Relaxed point defects in MgHg4S5 (I-4m2)

Each is one defect in a periodic cell, named by the atoms that it adds and removes. Nearby atoms may have rearranged, and its site needn't be the most stable one. Unless it was free, the lattice is the bulk crystal's, which may come from another functional.

One interstitial H atom (HHg36Mg9S45, charge +1), loosely relaxed in HSE06:
91
Lattice="12.4305 0 0 0 12.4305 0 6.2153 6.2153 14.5235" pbc="T T T"
Mg 8.28 4.137 -0.001
Mg 12.424 8.278 0.002
Mg 12.425 12.422 0.004
S 4.141 2.067 1.299
S 8.278 2.068 1.298
S 12.427 2.069 1.291
S 4.141 6.21 1.287
S 8.28 6.211 1.288
S 12.426 6.208 1.298
S 4.176 10.349 1.262
S 8.247 10.349 1.264
S 12.426 10.352 1.3
Hg 2.121 10.321 2.708
Hg 10.3 10.329 2.711
Hg 2.057 2.108 2.758
Hg 6.208 2.096 2.786
Hg 10.361 2.116 2.751
Hg 2.075 6.242 2.766
Hg 6.209 6.223 2.774
Hg 10.345 6.252 2.766
Hg 6.21 10.376 2.812
S 2.128 12.418 4.235
S 10.302 12.426 4.235
S 2.095 4.153 4.272
S 6.213 4.155 4.283
S 10.329 4.158 4.27
S 2.058 8.299 4.281
S 6.214 8.288 4.273
S 10.372 8.305 4.283
S 6.215 12.448 4.284
Hg 12.43 11.825 5.315
Hg 12.427 4.286 5.627
Hg 4.141 8.257 5.74
Hg 8.292 8.256 5.739
Hg 4.161 4.165 5.783
Hg 8.268 4.165 5.785
Hg 12.434 8.225 5.799
Hg 4.176 12.395 5.806
Hg 8.26 12.396 5.807
H 12.441 13.721 6.778
S 4.145 14.499 7.245
S 8.275 14.499 7.246
S 4.146 6.219 7.266
S 8.278 6.22 7.267
S 12.426 6.207 7.294
S 4.159 10.33 7.252
S 8.265 10.33 7.251
S 12.428 10.34 7.282
S 12.428 14.853 7.52
Hg 10.296 10.364 8.745
Hg 14.558 10.358 8.748
Hg 6.211 6.218 8.769
Hg 10.329 6.231 8.764
Hg 14.522 6.225 8.762
Hg 6.211 10.349 8.781
Hg 6.207 14.509 8.756
Hg 10.169 14.513 8.894
Hg 14.679 14.502 8.894
S 10.367 8.302 10.236
S 14.506 8.297 10.236
S 6.219 12.432 10.233
S 6.217 16.571 10.242
S 6.22 8.282 10.252
S 10.358 12.413 10.251
S 14.512 12.408 10.255
S 10.342 16.612 10.279
S 14.523 16.607 10.277
Hg 8.303 8.284 11.733
Hg 12.44 8.289 11.734
Hg 16.576 8.282 11.736
Hg 12.437 16.576 11.743
Hg 8.276 12.418 11.755
Hg 12.437 12.422 11.752
Hg 16.603 12.417 11.758
Hg 8.265 16.588 11.773
Hg 16.602 16.586 11.771
S 8.279 6.228 13.243
S 12.425 6.223 13.221
S 16.571 6.225 13.243
S 16.568 10.349 13.233
S 8.282 10.351 13.232
S 12.425 10.354 13.229
S 8.277 14.498 13.229
S 12.425 14.498 13.212
S 16.572 14.497 13.229
Mg 10.359 6.22 14.515
Mg 14.49 6.219 14.516
Mg 10.353 10.35 14.522
Mg 18.64 10.358 14.517
Mg 10.357 14.485 14.504
Mg 14.492 14.486 14.505

One interstitial H atom (HHg36Mg9S45, atomic moments summing to 0.6 μB), loosely relaxed in HSE06:
91
Lattice="12.4305 0 0 0 12.4305 0 6.2153 6.2153 14.5235" pbc="T T T"
Mg 12.428 8.282 0.001
Mg 12.429 12.427 0.003
S 4.14 2.074 1.291
S 8.274 2.073 1.29
S 12.424 2.074 1.283
S 4.139 6.214 1.282
S 8.278 6.214 1.283
S 12.423 6.212 1.291
S 4.172 10.354 1.258
S 8.245 10.353 1.258
S 12.423 10.357 1.293
Hg 2.115 10.322 2.712
Hg 10.298 10.325 2.713
Hg 2.054 2.104 2.755
Hg 6.204 2.093 2.785
Hg 10.356 2.111 2.751
Hg 2.07 6.239 2.767
Hg 6.205 6.221 2.776
Hg 10.341 6.243 2.769
Hg 6.205 10.374 2.81
S 2.128 12.425 4.231
S 10.299 12.428 4.229
S 2.097 4.152 4.266
S 6.214 4.155 4.276
S 10.33 4.154 4.267
S 2.059 8.3 4.275
S 6.215 8.289 4.267
S 10.371 8.303 4.276
S 6.215 12.448 4.275
Hg 12.428 11.821 5.31
Hg 12.429 4.289 5.63
Hg 4.141 8.259 5.744
Hg 8.289 8.258 5.743
Hg 4.162 4.162 5.782
Hg 8.267 4.162 5.784
Hg 12.432 8.231 5.794
Hg 4.175 12.396 5.804
Hg 8.255 12.397 5.805
H 12.446 13.718 6.778
S 4.146 14.499 7.245
S 8.276 14.5 7.246
S 4.146 6.218 7.266
S 8.279 6.22 7.267
S 12.427 6.21 7.295
S 4.159 10.331 7.252
S 8.268 10.331 7.252
S 12.428 10.344 7.285
S 12.426 14.848 7.518
Hg 10.299 10.361 8.747
Hg 14.553 10.356 8.747
Hg 6.21 6.217 8.767
Hg 10.33 6.232 8.764
Hg 14.521 6.228 8.761
Hg 6.211 10.347 8.776
Hg 6.207 14.506 8.757
Hg 10.165 14.511 8.897
Hg 14.679 14.506 8.894
S 10.368 8.301 10.245
S 14.506 8.297 10.245
S 6.22 12.431 10.24
S 6.219 16.571 10.248
S 6.221 8.281 10.257
S 10.359 12.412 10.259
S 14.51 12.409 10.259
S 10.345 16.614 10.285
S 14.522 16.61 10.284
Hg 8.3 8.279 11.734
Hg 12.439 8.284 11.735
Hg 16.575 8.278 11.736
Hg 12.435 16.572 11.749
Hg 8.274 12.414 11.754
Hg 12.435 12.418 11.75
Hg 16.598 12.412 11.754
Hg 8.265 16.583 11.773
Hg 16.602 16.581 11.77
S 8.284 6.225 13.249
S 12.43 6.221 13.229
S 16.575 6.222 13.248
S 8.287 10.348 13.237
S 16.572 10.347 13.238
S 12.429 10.352 13.234
S 8.283 14.495 13.235
S 12.43 14.494 13.219
S 16.576 14.494 13.234
Mg 10.363 6.224 14.517
Mg 14.495 6.223 14.517
Mg 6.213 10.363 14.516
Mg 10.358 10.356 14.521
Mg 14.499 10.356 14.521
Mg 10.362 14.491 14.506
Mg 14.497 14.49 14.506

One interstitial H atom (HHg36Mg9S45, charge -1), relaxed in HSE06:
91
Lattice="12.4305 0 0 0 12.4305 0 6.2153 6.2153 14.5235" pbc="T T T"
Mg 4.124 0.007 0.002
Mg 4.127 4.149 0.01
Mg 4.126 8.297 0.021
Mg 8.557 8.338 0.181
Mg 12.127 8.338 0.176
S 4.126 2.078 1.307
S 8.277 2.104 1.298
S 12.405 2.104 1.298
S 4.129 6.217 1.316
S 8.273 6.174 1.335
S 12.419 6.176 1.333
H 10.345 8.393 1.283
S 4.127 10.373 1.308
S 8.138 10.503 1.265
S 12.553 10.499 1.267
Hg 10.347 9.926 2.479
Hg 10.34 1.9 2.816
Hg 2.042 2.072 2.789
Hg 6.21 2.072 2.791
Hg 10.348 6.095 2.837
Hg 2.049 6.239 2.8
Hg 6.209 6.238 2.798
Hg 2.085 10.394 2.845
Hg 6.175 10.399 2.835
S 10.336 12.193 4.148
S 10.343 4.009 4.297
S 2.06 4.151 4.296
S 6.199 4.151 4.297
S 2.045 8.301 4.313
S 6.215 8.304 4.308
S 2.063 12.469 4.329
S 6.19 12.468 4.328
S 10.357 8.159 4.369
Hg 8.362 12.414 5.694
Hg 12.314 12.412 5.682
Hg 8.273 4.116 5.781
Hg 12.416 4.11 5.778
Hg 4.131 4.155 5.779
Hg 4.132 8.289 5.767
Hg 8.3 8.28 5.811
Hg 12.401 8.277 5.838
Hg 4.127 12.475 5.828
S 12.391 14.447 7.249
S 4.128 6.227 7.28
S 8.286 6.178 7.278
S 12.403 6.169 7.283
S 4.128 10.367 7.268
S 8.281 10.37 7.259
S 12.409 10.374 7.262
S 4.127 14.537 7.311
S 8.293 14.452 7.25
Hg 6.212 10.363 8.736
Hg 14.475 10.37 8.741
Hg 10.34 6.141 8.804
Hg 6.214 6.229 8.751
Hg 14.472 6.226 8.758
Hg 10.341 10.421 8.759
Hg 6.235 14.496 8.76
Hg 10.341 14.505 8.777
Hg 14.445 14.496 8.756
S 6.208 8.3 10.236
S 10.351 8.295 10.19
S 14.496 8.3 10.235
S 6.255 12.42 10.233
S 14.45 12.423 10.237
S 6.262 16.584 10.226
S 14.441 16.581 10.228
S 10.352 12.446 10.301
S 10.352 16.533 10.317
Hg 16.571 16.624 11.624
Hg 8.311 8.313 11.701
Hg 12.399 8.32 11.697
Hg 16.571 8.309 11.737
Hg 16.573 12.422 11.65
Hg 8.281 12.508 11.818
Hg 12.429 12.511 11.82
Hg 8.267 16.502 11.84
Hg 12.447 16.505 11.845
S 16.555 14.528 13.022
S 8.293 6.248 13.19
S 16.556 6.226 13.198
S 12.385 6.253 13.188
S 8.279 10.361 13.225
S 12.408 10.363 13.225
S 16.559 10.387 13.21
S 8.168 14.497 13.372
S 12.517 14.498 13.375
Mg 6.219 6.289 14.477
Mg 14.458 6.292 14.474
Mg 14.484 10.375 14.516
Mg 18.633 10.375 14.515
